Relaxed structures: Si0.125Ge0.875/Si0.59375Ge0.28125Sn0.125 on Si0.03125Ge0.96875(001)

Each layer is strained to the substrate's lattice, and an alloy is one quasirandom cell.

Bulk Si0.125Ge0.875, strained in its (001) plane (28 Ge and 4 Si atoms), relaxed in r2SCAN+rVV10:
32
Lattice="7.9804 0 0 0 7.9804 0 0 0 11.2086" pbc="T T T"
Si 0.027 0.006 0.728
Ge 3.963 0.027 0.701
Ge 0 3.985 0.707
Ge 3.989 3.963 0.677
Si 1.977 0.009 2.08
Ge 6.005 0.009 2.079
Ge 2.003 3.982 2.102
Ge 5.977 3.981 2.102
Ge 2.018 1.963 3.496
Ge 5.962 1.99 3.52
Ge 1.995 6.016 3.467
Ge 5.984 5.991 3.49
Ge 0.004 1.991 4.898
Si 3.985 1.987 4.891
Ge 0.004 5.989 4.898
Ge 3.985 5.994 4.89
Ge 0 0.005 6.312
Ge 3.99 0.028 6.281
Ge 0.004 3.985 6.306
Ge 3.985 3.963 6.275
Ge 2.004 0.009 7.706
Ge 5.976 0.009 7.706
Ge 2 3.981 7.712
Ge 5.98 3.981 7.712
Ge 2.019 1.991 9.136
Ge 5.962 1.986 9.143
Ge 1.996 5.989 9.106
Ge 5.986 5.994 9.113
Ge 0.005 1.964 10.537
Si 3.987 1.99 10.515
Ge 0.006 6.016 10.537
Ge 3.987 5.99 10.514

Bulk Si0.59375Ge0.28125Sn0.125, strained in its (001) plane (9 Ge, 19 Si and 4 Sn atoms), relaxed in r2SCAN+rVV10:
32
Lattice="7.9804 0 0 0 7.9804 0 0 0 11.218" pbc="T T T"
Sn 4.001 4.043 0.714
Si 4.002 7.907 0.721
Ge 7.979 4.101 0.873
Si 0.001 7.873 0.857
Si 2.031 7.94 2.119
Si 5.96 7.89 2.116
Si 1.956 4.018 2.243
Si 6.032 4.062 2.238
Si 2.092 1.967 3.434
Ge 5.893 1.968 3.441
Si 1.998 6.005 3.558
Si 5.983 6.001 3.561
Sn 0.033 1.99 4.942
Si 3.957 1.971 4.876
Si 4.004 6.014 4.851
Si 7.963 6.003 4.896
Ge 3.968 4.031 6.225
Si 3.994 7.948 6.202
Si 7.964 7.843 6.324
Si 0.008 4.14 6.356
Si 2.001 4.157 7.634
Ge 2.01 7.829 7.573
Ge 5.961 7.964 7.642
Ge 5.967 4.006 7.706
Sn 2.054 2 8.985
Si 5.926 1.964 9.014
Si 2.022 5.999 9.106
Ge 5.956 6.015 9.14
Si 3.954 6.098 10.446
Ge 4.1 1.867 10.523
Ge 0.035 6.017 10.547
Sn 7.88 1.976 10.629

A superlattice of the two layers (52 Ge, 38 Si and 6 Sn atoms), relaxed in r2SCAN:
96
Lattice="7.9804 0 0 0 7.9804 0 0 0 33.64" pbc="T T T"
Ge 3.952 0.001 0.647
Ge 3.98 3.981 0.602
Ge 0.006 4.097 0.705
Si 0.034 7.862 0.802
Ge 2.018 4.002 2.084
Ge 5.959 4 2.069
Si 2.003 7.958 2.095
Ge 5.975 7.959 2.078
Ge 2.021 1.965 3.471
Ge 5.961 1.991 3.485
Ge 2.027 6.006 3.495
Ge 5.954 5.978 3.507
Ge 0.003 1.989 4.88
Si 3.988 1.987 4.875
Ge 0.003 5.983 4.892
Ge 3.989 5.985 4.937
Ge 3.993 0.037 6.295
Ge 7.98 0.004 6.312
Ge 3.988 3.945 6.289
Ge 0.003 3.978 6.306
Ge 2.003 0.012 7.722
Ge 5.979 0.012 7.725
Ge 2.001 3.973 7.719
Ge 5.981 3.972 7.723
Ge 2.001 5.98 9.121
Ge 5.983 5.985 9.128
Ge 2.022 1.996 9.159
Ge 5.962 1.991 9.166
Si 3.988 1.992 10.549
Ge 3.988 5.983 10.546
Ge 0.005 1.976 10.552
Ge 0.006 6.001 10.551
Si 0.027 0.008 11.917
Ge 3.966 0.027 11.943
Ge 3.992 3.959 11.942
Ge 0 3.979 11.965
Si 1.946 0.011 13.285
Ge 6.038 0.01 13.293
Ge 2 3.973 13.376
Ge 5.981 3.974 13.383
Ge 1.997 1.925 14.75
Ge 1.964 6.047 14.696
Ge 6.016 6.019 14.734
Ge 5.983 1.953 14.784
Si 3.98 1.858 16.116
Ge 3.978 6.126 16.056
Ge 0.01 1.96 16.214
Ge 0.013 6.021 16.202
Sn 3.975 4 17.51
Si 0.006 0.002 17.615
Ge 0.018 3.991 17.618
Si 3.986 7.977 17.555
Si 2.011 7.968 18.927
Si 5.971 7.955 18.901
Si 1.942 4.011 19.045
Si 6.042 4.024 18.993
Si 2.09 1.977 20.254
Ge 5.894 1.985 20.269
Si 1.977 6.013 20.34
Si 5.999 6.004 20.292
Si 4.012 6.018 21.604
Si 3.955 1.978 21.687
Si 7.95 6.006 21.68
Sn 0.035 1.997 21.762
Ge 3.97 4.047 23.012
Si 3.997 7.942 22.987
Si 7.96 7.839 23.123
Si 0.005 4.153 23.155
Si 2.001 4.167 24.425
Ge 2.013 7.824 24.367
Ge 5.957 7.962 24.441
Ge 5.965 4.012 24.503
Sn 2.055 2.006 25.78
Si 5.924 1.968 25.812
Si 2.024 5.998 25.906
Ge 5.954 6.015 25.941
Si 3.954 6.091 27.246
Ge 4.102 1.876 27.329
Ge 0.035 6.018 27.345
Sn 7.878 1.976 27.432
Si 4.003 7.902 28.729
Sn 4.008 4.05 28.756
Ge 7.972 4.107 28.897
Si 0.001 7.867 28.877
Si 2.04 7.938 30.128
Si 5.954 7.876 30.13
Si 1.947 4.022 30.268
Si 6.042 4.08 30.292
Si 2.092 1.961 31.44
Ge 5.893 1.951 31.44
Si 2.003 6.013 31.581
Si 5.986 6.024 31.636
Sn 0.028 1.925 32.935
Si 3.963 1.976 32.864
Si 3.978 5.997 32.913
Si 0.018 6.049 32.952
